Relaxed crystal structures

Cs3OBr (P63/mmc), relaxed in r2SCAN:
{"group": "P6_3/mmc", "cell": {"a": 7.846, "c": 7.105}, "sites": [["Cs", "6h", 0.8406, 0.6812, 0.25], ["O", "2a", 0, 0, 0], ["Br", "2c", "1/3", "2/3", 0.25]]}

Cs3OI (P63/mmc), relaxed in r2SCAN:
{"group": "P6_3/mmc", "cell": {"a": 8.145, "c": 7.184}, "sites": [["Cs", "6h", 0.8457, 0.6914, 0.25], ["O", "2a", 0, 0, 0], ["I", "2c", "1/3", "2/3", 0.25]]}

Cs3OBr (Pm-3m), relaxed in r2SCAN:
{"group": "Pm-3m", "cell": {"a": 5.777}, "sites": [["Cs", "3c", 0, 0.5, 0.5], ["O", "1b", 0.5, 0.5, 0.5], ["Br", "1a", 0, 0, 0]]}

Li3OCl (P63/mmc), relaxed in r2SCAN:
{"group": "P6_3/mmc", "cell": {"a": 5.605, "c": 5.316}, "sites": [["Li", "6h", 0.8676, 0.7352, 0.25], ["O", "2a", 0, 0, 0], ["Cl", "2c", "1/3", "2/3", 0.25]]}

Cs3OCl (Pm-3m), relaxed in r2SCAN:
{"group": "Pm-3m", "cell": {"a": 5.733}, "sites": [["Cs", "3c", 0, 0.5, 0.5], ["O", "1b", 0.5, 0.5, 0.5], ["Cl", "1a", 0, 0, 0]]}

Cs3OCl (P63/mmc), relaxed in r2SCAN:
{"group": "P6_3/mmc", "cell": {"a": 7.707, "c": 7.064}, "sites": [["Cs", "6h", 0.8384, 0.6768, 0.25], ["O", "2a", 0, 0, 0], ["Cl", "2c", "1/3", "2/3", 0.25]]}

Li3OBr (P63/mmc), relaxed in r2SCAN:
{"group": "P6_3/mmc", "cell": {"a": 5.844, "c": 5.331}, "sites": [["Li", "6h", 0.8719, 0.7438, 0.25], ["O", "2a", 0, 0, 0], ["Br", "2c", "1/3", "2/3", 0.25]]}
